Relaxed structures: P4/mmm NbIr(100) on Cmcm CaTi2O4(001)

7 cells of NbIr(100) on 5 of CaTi2O4(001), with [021] along [310]; the film is strained by −0.4% and −3.0% in the plane and +1.8% along its normal. The learned potential PET-MAD placed the film on the substrate, for up to three pairs of terminations. DFT then relaxed up to 6 Å on each side of the interface, with the rest of the substrate held and the rest of the film rigid, and the same atoms of each slab alone.

The interface (15 Ca, 35 Ir, 35 Nb, 60 O and 30 Ti atoms), relaxed in r2SCAN+rVV10:
175
Lattice="4.6051 4.8498 0 -6.1402 9.6996 0 0 0 43.2" pbc="T T F"
Ca 0.004 1.045 7.522
O 0.003 4.346 7.495
O 3.073 4.346 7.495
Ca -1.531 5.895 7.522
Ca 1.539 5.895 7.522
O -4.603 9.196 7.495
O -1.533 9.196 7.495
O 1.538 9.196 7.495
Ca -3.066 10.745 7.522
Ca 0.004 10.745 7.522
O 1.537 2.244 8.759
O -3.068 7.094 8.759
O 0.002 7.094 8.759
O 3.072 7.094 8.759
O -1.533 11.944 8.759
Ti 0.005 3.652 9.204
Ti 3.075 3.653 9.204
Ti -4.6 8.502 9.204
Ti -1.53 8.502 9.204
Ti 1.54 8.502 9.204
O -1.532 4.849 9.899
O 1.538 4.849 9.899
O -6.137 9.698 9.899
O -3.067 9.698 9.899
O 0.003 9.698 9.899
Ti -3.068 6.056 10.541
Ti 0.002 6.056 10.541
Ti 3.072 6.056 10.541
Ti -4.603 10.906 10.541
Ti -1.533 10.906 10.541
O 0.001 2.586 10.941
O -4.604 7.436 10.941
O -1.534 7.436 10.941
O 1.536 7.436 10.941
O -3.069 12.285 10.941
Ca -1.535 3.679 12.37
Ca 1.535 3.679 12.37
O -3.07 5.444 12.37
O 0 5.444 12.37
O 3.07 5.444 12.37
Ca -3.07 8.528 12.37
Ca 0 8.528 12.37
O -4.605 10.293 12.37
O -1.535 10.293 12.37
Ca -1.535 13.378 12.37
O 0 2.589 13.805
O -4.605 7.438 13.805
O -1.535 7.438 13.805
O 1.535 7.438 13.805
O -3.07 12.288 13.805
Ti -3.07 6.05 14.234
Ti 0 6.05 14.234
Ti 3.07 6.05 14.234
Ti -4.605 10.9 14.234
Ti -1.535 10.9 14.234
O 0 0 14.877
O -1.535 4.85 14.877
O 1.535 4.85 14.877
O -3.07 9.7 14.877
O 0 9.7 14.877
Ti 0 3.65 15.519
Ti 3.07 3.65 15.519
Ti -4.605 8.499 15.519
Ti -1.535 8.499 15.519
Ti 1.535 8.499 15.519
O 1.535 2.261 15.948
O -3.07 7.111 15.948
O 0 7.111 15.948
O 3.07 7.111 15.948
O -1.535 11.961 15.948
Ca -1.535 5.976 17.347
O 1.52 9.116 17.325
O -4.593 9.191 17.3
O -1.555 9.158 17.302
O -0.001 4.215 17.356
O 3.086 4.231 17.354
Ca 1.548 5.957 17.406
Ca -0.012 10.877 17.396
Ca -0.013 1.203 17.451
Ca -3.062 10.967 17.455
O -3.077 7.197 18.68
O -0.036 7.19 18.684
O 3.045 7.158 18.844
O 1.571 2.34 18.933
O -1.505 12.068 18.876
Ti -1.588 8.524 19.177
Ti 1.502 8.482 19.209
Ti -4.585 8.583 19.17
Ti -0.013 3.632 19.344
Ti 3.104 3.643 19.432
O -1.602 4.935 19.64
O -2.994 9.858 19.63
O 0.034 0.153 19.665
O 1.513 4.958 19.693
O -0.025 9.772 19.656
Ti -0.096 6.087 20.34
Ti -3.075 6.112 20.405
Ti 2.976 6.086 20.592
Ti -4.583 10.887 20.571
Ti -1.302 11.015 20.634
O 1.395 7.445 20.898
O -1.63 7.485 20.852
O -4.436 7.637 20.855
O -0.047 2.683 21.099
O -2.93 12.21 21.162
Nb -3.17 7.976 22.57
Nb 3.694 3.931 22.729
Nb 0.079 4.577 22.838
Nb 0.606 7.26 22.802
Nb -2.809 10.8 22.898
Nb -0.256 1.807 22.965
Nb 0.981 10.114 23.054
Ir -4.835 9.712 24.144
Ir -0.706 11.843 24.144
Ir 2.188 5.601 24.168
Ir -1.503 6.281 24.204
Ir -1.169 9.056 24.184
Ir 1.758 2.857 24.298
Ir -1.966 3.516 24.272
Nb -3.197 8 25.633
Nb 0.105 4.565 25.713
Nb 0.522 7.353 25.735
Nb 0.956 10.109 25.719
Nb -2.29 13.578 25.68
Nb -0.35 1.781 25.805
Nb -2.754 10.802 25.762
Ir 2.169 5.6 27.14
Ir -1.563 6.303 27.144
Ir -1.124 9.064 27.147
Ir -4.825 9.746 27.134
Ir -0.662 11.847 27.139
Ir 1.759 2.84 27.17
Ir -1.991 3.531 27.169
Nb -0.341 1.796 28.575
Nb 0.098 4.568 28.575
Nb 0.536 7.339 28.575
Nb -3.192 8.032 28.575
Nb 0.975 10.11 28.575
Nb -2.753 10.803 28.575
Nb -2.315 13.575 28.575
Ir 1.741 2.837 30.027
Ir -1.987 3.529 30.027
Ir 2.18 5.608 30.027
Ir -1.548 6.301 30.027
Ir -1.109 9.072 30.027
Ir -4.837 9.765 30.027
Ir -0.671 11.843 30.027
Nb -0.342 1.795 31.477
Nb 0.096 4.567 31.477
Nb 0.535 7.338 31.477
Nb -3.193 8.031 31.477
Nb 0.974 10.109 31.477
Nb -2.755 10.802 31.477
Nb -2.316 13.573 31.477
Ir 1.741 2.834 32.931
Ir -1.987 3.527 32.931
Ir 2.179 5.605 32.931
Ir -1.548 6.298 32.931
Ir -1.11 9.07 32.931
Ir -4.838 9.762 32.931
Ir -0.671 11.841 32.931
Nb -0.345 1.795 34.486
Nb 0.094 4.566 34.486
Nb 0.532 7.338 34.486
Nb -3.196 8.03 34.486
Nb 0.971 10.109 34.486
Nb -2.757 10.802 34.486
Nb -2.318 13.573 34.486
Ir 1.736 2.834 35.676
Ir -1.992 3.526 35.676
Ir 2.175 5.605 35.676
Ir -1.553 6.298 35.676
Ir -1.115 9.069 35.676
Ir -4.843 9.762 35.676
Ir -0.676 11.841 35.676

The strained slab of P4/mmm NbIr(100) alone (35 Ir and 35 Nb atoms), relaxed in r2SCAN+rVV10:
70
Lattice="4.6051 4.8498 0 -6.1402 9.6996 0 0 0 25.92" pbc="T T F"
Nb -0.345 1.795 6.643
Nb 0.094 4.566 6.643
Nb 0.533 7.337 6.643
Nb -3.195 8.03 6.643
Nb 0.971 10.109 6.643
Nb -2.757 10.802 6.643
Nb -2.318 13.573 6.643
Ir 1.738 2.833 7.919
Ir -1.99 3.526 7.919
Ir 2.177 5.605 7.919
Ir -1.551 6.298 7.919
Ir -1.112 9.069 7.919
Ir -4.84 9.762 7.919
Ir -0.674 11.84 7.919
Nb -0.345 1.794 9.406
Nb 0.094 4.566 9.406
Nb 0.532 7.337 9.406
Nb -3.196 8.03 9.406
Nb 0.971 10.108 9.406
Nb -2.757 10.801 9.406
Nb -2.319 13.572 9.406
Ir 1.738 2.834 10.848
Ir -1.99 3.526 10.848
Ir 2.177 5.605 10.848
Ir -1.551 6.298 10.848
Ir -1.112 9.069 10.848
Ir -4.84 9.762 10.848
Ir -0.674 11.84 10.848
Nb -0.345 1.794 12.261
Nb 0.094 4.566 12.261
Nb 0.532 7.337 12.261
Nb -3.196 8.03 12.261
Nb 0.971 10.108 12.261
Nb -2.757 10.801 12.261
Nb -2.318 13.572 12.261
Ir 1.738 2.834 13.714
Ir -1.99 3.527 13.714
Ir 2.176 5.606 13.714
Ir -1.552 6.298 13.714
Ir -1.113 9.07 13.714
Ir -4.841 9.763 13.714
Ir -0.675 11.841 13.714
Nb -0.346 1.793 15.164
Nb 0.093 4.564 15.164
Nb 0.531 7.336 15.164
Nb -3.197 8.029 15.164
Nb 0.97 10.107 15.164
Nb -2.758 10.8 15.164
Nb -2.32 13.571 15.164
Ir 1.737 2.832 16.618
Ir -1.991 3.525 16.618
Ir 2.176 5.603 16.618
Ir -1.552 6.296 16.618
Ir -1.114 9.067 16.618
Ir -4.842 9.76 16.618
Ir -0.675 11.839 16.618
Nb -0.349 1.793 18.172
Nb 0.09 4.564 18.172
Nb 0.529 7.335 18.172
Nb -3.199 8.028 18.172
Nb 0.967 10.107 18.172
Nb -2.761 10.8 18.172
Nb -2.322 13.571 18.172
Ir 1.732 2.831 19.363
Ir -1.996 3.524 19.363
Ir 2.171 5.603 19.363
Ir -1.557 6.295 19.363
Ir -1.119 9.067 19.363
Ir -4.847 9.76 19.363
Ir -0.68 11.838 19.363

The strained slab of P4/mmm NbIr(100) alone (35 Ir and 35 Nb atoms), relaxed in r2SCAN+rVV10:
70
Lattice="4.6051 4.8498 0 -6.1402 9.6996 0 0 0 25.92" pbc="T T F"
Ir 2.209 3.045 6.571
Ir -1.518 3.738 6.571
Ir 2.648 5.817 6.571
Ir -1.08 6.51 6.571
Ir -0.641 9.281 6.571
Ir -4.369 9.974 6.571
Ir -0.203 12.052 6.571
Nb 0.127 2.008 7.764
Nb 0.565 4.779 7.764
Nb -3.163 5.472 7.764
Nb 1.004 7.55 7.764
Nb -2.724 8.243 7.764
Nb -2.285 11.014 7.764
Nb -1.847 13.786 7.764
Ir 2.21 3.046 9.323
Ir -1.518 3.738 9.323
Ir 2.648 5.817 9.323
Ir -1.08 6.51 9.323
Ir -0.641 9.281 9.323
Ir -4.369 9.974 9.323
Ir -0.202 12.052 9.323
Nb 0.127 2.007 10.766
Nb 0.565 4.778 10.766
Nb -3.163 5.471 10.766
Nb 1.004 7.55 10.766
Nb -2.724 8.242 10.766
Nb -2.286 11.014 10.766
Nb -1.847 13.785 10.766
Ir 2.21 3.046 12.208
Ir -1.518 3.739 12.208
Ir 2.648 5.817 12.208
Ir -1.08 6.51 12.208
Ir -0.641 9.281 12.208
Ir -4.369 9.974 12.208
Ir -0.202 12.053 12.208
Nb 0.127 2.006 13.66
Nb 0.566 4.777 13.66
Nb -3.162 5.47 13.66
Nb 1.005 7.548 13.66
Nb -2.723 8.241 13.66
Nb -2.285 11.012 13.66
Nb -1.846 13.784 13.66
Ir 2.209 3.043 15.103
Ir -1.519 3.736 15.103
Ir 2.648 5.815 15.103
Ir -1.08 6.507 15.103
Ir -0.641 9.279 15.103
Ir -4.369 9.972 15.103
Ir -0.203 12.05 15.103
Nb 0.127 2.002 16.559
Nb 0.566 4.773 16.559
Nb -3.162 5.466 16.559
Nb 1.004 7.545 16.559
Nb -2.724 8.238 16.559
Nb -2.285 11.009 16.559
Nb -1.846 13.78 16.559
Ir 2.211 3.041 18.073
Ir -1.517 3.734 18.073
Ir 2.65 5.813 18.073
Ir -1.078 6.505 18.073
Ir -0.64 9.277 18.073
Ir -4.368 9.97 18.073
Ir -0.201 12.048 18.073
Nb 0.131 2.004 19.362
Nb 0.57 4.776 19.362
Nb -3.158 5.468 19.362
Nb 1.009 7.547 19.362
Nb -2.72 8.24 19.362
Nb -2.281 11.011 19.362
Nb -1.842 13.782 19.362

The interface (15 Ca, 35 Ir, 35 Nb, 60 O and 30 Ti atoms), relaxed in r2SCAN+rVV10:
175
Lattice="4.6051 4.8498 0 -6.1402 9.6996 0 0 0 43.2" pbc="T T F"
O -0.002 2.514 7.198
O -4.607 7.363 7.198
O -1.537 7.363 7.198
O 1.533 7.363 7.198
O -3.072 12.213 7.198
Ti -3.071 6.229 7.777
Ti -0.001 6.229 7.777
Ti 3.069 6.229 7.777
Ti -4.606 11.078 7.777
Ti -1.536 11.078 7.777
O -0.001 0.096 8.276
O -1.536 4.946 8.276
O 1.534 4.946 8.276
O -3.071 9.796 8.276
O -0.001 9.796 8.276
Ti 0.002 3.697 8.818
Ti 3.072 3.697 8.818
Ti -4.603 8.547 8.818
Ti -1.533 8.547 8.818
Ti 1.537 8.547 8.818
O 1.535 2.294 9.384
O -3.07 7.143 9.384
O 0 7.143 9.384
O 3.07 7.143 9.384
O -1.535 11.993 9.384
O -0.001 4.255 10.727
O 3.069 4.255 10.727
O -4.606 9.105 10.727
O -1.536 9.105 10.727
O 1.534 9.105 10.727
Ca 0.001 1.144 10.764
Ca -1.534 5.994 10.764
Ca 1.536 5.994 10.764
Ca -3.069 10.843 10.764
Ca 0.001 10.843 10.764
O 1.535 2.261 12.154
O -3.07 7.111 12.154
O 0 7.111 12.154
O 3.07 7.111 12.154
O -1.535 11.961 12.154
Ti 0 3.65 12.583
Ti 3.07 3.65 12.583
Ti -4.605 8.499 12.583
Ti -1.535 8.499 12.583
Ti 1.535 8.499 12.583
O 0 0 13.225
O -1.535 4.85 13.225
O 1.535 4.85 13.225
O -3.07 9.7 13.225
O 0 9.7 13.225
Ti -3.07 6.05 13.868
Ti 0 6.05 13.868
Ti 3.07 6.05 13.868
Ti -4.605 10.9 13.868
Ti -1.535 10.9 13.868
O 0 2.589 14.297
O -4.605 7.438 14.297
O -1.535 7.438 14.297
O 1.535 7.438 14.297
O -3.07 12.288 14.297
Ca -1.535 3.679 15.732
Ca 1.535 3.679 15.732
O -3.07 5.444 15.732
O 0 5.444 15.732
O 3.07 5.444 15.732
Ca -3.07 8.528 15.732
Ca 0 8.528 15.732
O -4.605 10.293 15.732
O -1.535 10.293 15.732
Ca -1.535 13.378 15.732
O 0.023 2.533 17.114
O 1.548 7.397 17.101
O -4.634 7.428 17.191
O -1.555 7.427 17.161
O -3.067 12.249 17.164
Ti -3.103 6.083 17.566
Ti 0.018 6.059 17.55
Ti 3.093 6.053 17.573
Ti -4.592 10.912 17.6
Ti -1.556 10.932 17.601
O -1.523 4.816 18.091
O 1.565 4.79 18.062
O -0.027 9.655 18.148
O -1.534 14.495 18.141
O -3.089 9.652 18.209
Ti 1.553 8.502 18.809
Ti 0.041 3.651 18.863
Ti -1.554 8.484 18.919
Ti 3.061 3.664 18.991
Ti -4.648 8.514 19.014
O -0.001 7.094 19.239
O 1.556 2.244 19.333
O -3.107 7.087 19.317
O 3.095 7.117 19.253
O -1.555 11.932 19.37
O 0.068 4.411 20.434
O 3.022 4.544 20.515
O 1.58 9.056 20.493
Ca -1.543 5.914 20.599
O -1.486 8.948 20.698
O -4.679 9.184 20.71
Ca 0.053 10.675 20.715
Ca 1.461 6.218 20.823
Ca -0.025 1.329 20.925
Ca -3.004 10.737 20.9
Ir -1.159 8.593 22.973
Ir -4.839 9.253 23.058
Ir 1.847 2.423 23.242
Ir -1.857 3.135 23.164
Ir 2.401 5.035 23.242
Ir -1.497 5.807 23.334
Ir -0.788 11.397 23.264
Nb 0.659 6.887 24.302
Nb -0.235 1.44 24.357
Nb -3.166 7.472 24.354
Nb 0.875 9.624 24.38
Nb -2.799 10.245 24.381
Nb 0.212 4.187 24.521
Nb -2.205 13.089 24.559
Ir -1.08 8.586 25.904
Ir 1.807 2.362 26.02
Ir -1.946 3.077 25.967
Ir 2.269 5.161 25.991
Ir -1.517 5.836 26.015
Ir -4.793 9.298 25.952
Ir -0.603 11.356 26.021
Nb -0.289 1.352 27.408
Nb 0.151 4.112 27.445
Nb 0.578 6.861 27.367
Nb -3.144 7.569 27.411
Nb 1.025 9.629 27.409
Nb -2.693 10.325 27.409
Nb -2.262 13.105 27.484
Ir 1.794 2.368 28.862
Ir -1.934 3.061 28.862
Ir 2.232 5.139 28.862
Ir -1.496 5.832 28.862
Ir -1.057 8.604 28.862
Ir -4.785 9.296 28.862
Ir -0.619 11.375 28.862
Nb -0.289 1.328 30.314
Nb 0.15 4.099 30.314
Nb 0.588 6.871 30.314
Nb -3.14 7.564 30.314
Nb 1.027 9.642 30.314
Nb -2.701 10.335 30.314
Nb -2.262 13.106 30.314
Ir 1.793 2.365 31.757
Ir -1.935 3.058 31.757
Ir 2.232 5.137 31.757
Ir -1.496 5.83 31.757
Ir -1.058 8.601 31.757
Ir -4.786 9.294 31.757
Ir -0.619 11.372 31.757
Nb -0.289 1.324 33.214
Nb 0.15 4.096 33.214
Nb 0.588 6.867 33.214
Nb -3.14 7.56 33.214
Nb 1.027 9.638 33.214
Nb -2.701 10.331 33.214
Nb -2.263 13.102 33.214
Ir 1.795 2.364 34.727
Ir -1.933 3.056 34.727
Ir 2.233 5.135 34.727
Ir -1.495 5.828 34.727
Ir -1.056 8.599 34.727
Ir -4.784 9.292 34.727
Ir -0.617 11.37 34.727
Nb -0.285 1.326 36.017
Nb 0.154 4.098 36.017
Nb 0.592 6.869 36.017
Nb -3.136 7.562 36.017
Nb 1.031 9.64 36.017
Nb -2.697 10.333 36.017
Nb -2.258 13.104 36.017
